Relaxed crystal structures

Ba2SrIr (Immm), relaxed in r2SCAN+rVV10:
{"group": "Immm", "cell": {"a": 4.505, "b": 6.011, "c": 13.366}, "sites": [["Ba", "4i", 0, 0, 0.3511], ["Sr", "2a", 0, 0, 0], ["Ir", "2d", 0.5, 0, 0.5]]}

SrPd2In (P63/mmc), relaxed in r2SCAN+rVV10:
{"group": "P6_3/mmc", "cell": {"a": 4.602, "c": 10.128}, "sites": [["Sr", "2c", "1/3", "2/3", 0.25], ["Pd", "4f", "1/3", "2/3", 0.5533], ["In", "2a", 0, 0, 0]]}

SrPd2In (Pnma), relaxed in r2SCAN+rVV10:
{"group": "Pnma", "cell": {"a": 7.566, "b": 7.073, "c": 6.729}, "sites": [["Sr", "4c", 0.0128, 0.25, 0.1665], ["Pd", "8d", 0.1718, 0.0554, 0.5661], ["In", "4c", 0.3677, 0.25, 0.8311]]}

SrPd2In (Pna21), relaxed in r2SCAN+rVV10:
{"group": "Pna2_1", "cell": {"a": 7.609, "b": 6.367, "c": 7.271}, "sites": [["Sr", "4a", -0.0169, 0.139, 0.25], ["Pd", "4a", 0.1749, 0.5193, 0.0009], ["Pd", "4a", 0.1448, 0.6556, 0.3744], ["In", "4a", 0.3553, 0.8616, 0.143]]}

SrRuSi2 (P21/m), relaxed in r2SCAN+rVV10:
{"group": "P2_1/m", "cell": {"a": 4.62, "b": 4.036, "c": 8.417, "beta": 102.96}, "sites": [["Sr", "2e", 0.0819, 0.25, 0.1968], ["Ru", "2e", 0.3788, 0.25, 0.6114], ["Si", "2e", 0.466, 0.25, 0.9082], ["Si", "2e", 0.8279, 0.25, 0.5069]]}

SrPdIn2 (Cmcm), relaxed in r2SCAN+rVV10:
{"group": "Cmcm", "cell": {"a": 4.536, "b": 10.821, "c": 7.883}, "sites": [["Sr", "4c", 0, 0.0605, 0.25], ["Pd", "4c", 0, 0.7809, 0.25], ["In", "8f", 0, 0.3475, 0.0548]]}

SrPb2Bi (P4/mmm), relaxed in r2SCAN+rVV10:
{"group": "P4/mmm", "cell": {"a": 4.885, "c": 5.229}, "sites": [["Sr", "1a", 0, 0, 0], ["Bi", "1c", 0.5, 0.5, 0], ["Pb", "2e", 0, 0.5, 0.5]]}

SrPtCd2 (Cmcm), relaxed in r2SCAN+rVV10:
{"group": "Cmcm", "cell": {"a": 4.396, "b": 10.549, "c": 8.109}, "sites": [["Sr", "4c", 0, 0.0647, 0.25], ["Pt", "4c", 0, 0.7787, 0.25], ["Cd", "8f", 0, 0.3528, 0.0543]]}

SrPtIn2 (Cmcm), relaxed in r2SCAN+rVV10:
{"group": "Cmcm", "cell": {"a": 4.488, "b": 10.917, "c": 7.87}, "sites": [["Sr", "4c", 0, 0.0618, 0.25], ["Pt", "4c", 0, 0.7805, 0.25], ["In", "8f", 0, 0.3485, 0.0541]]}
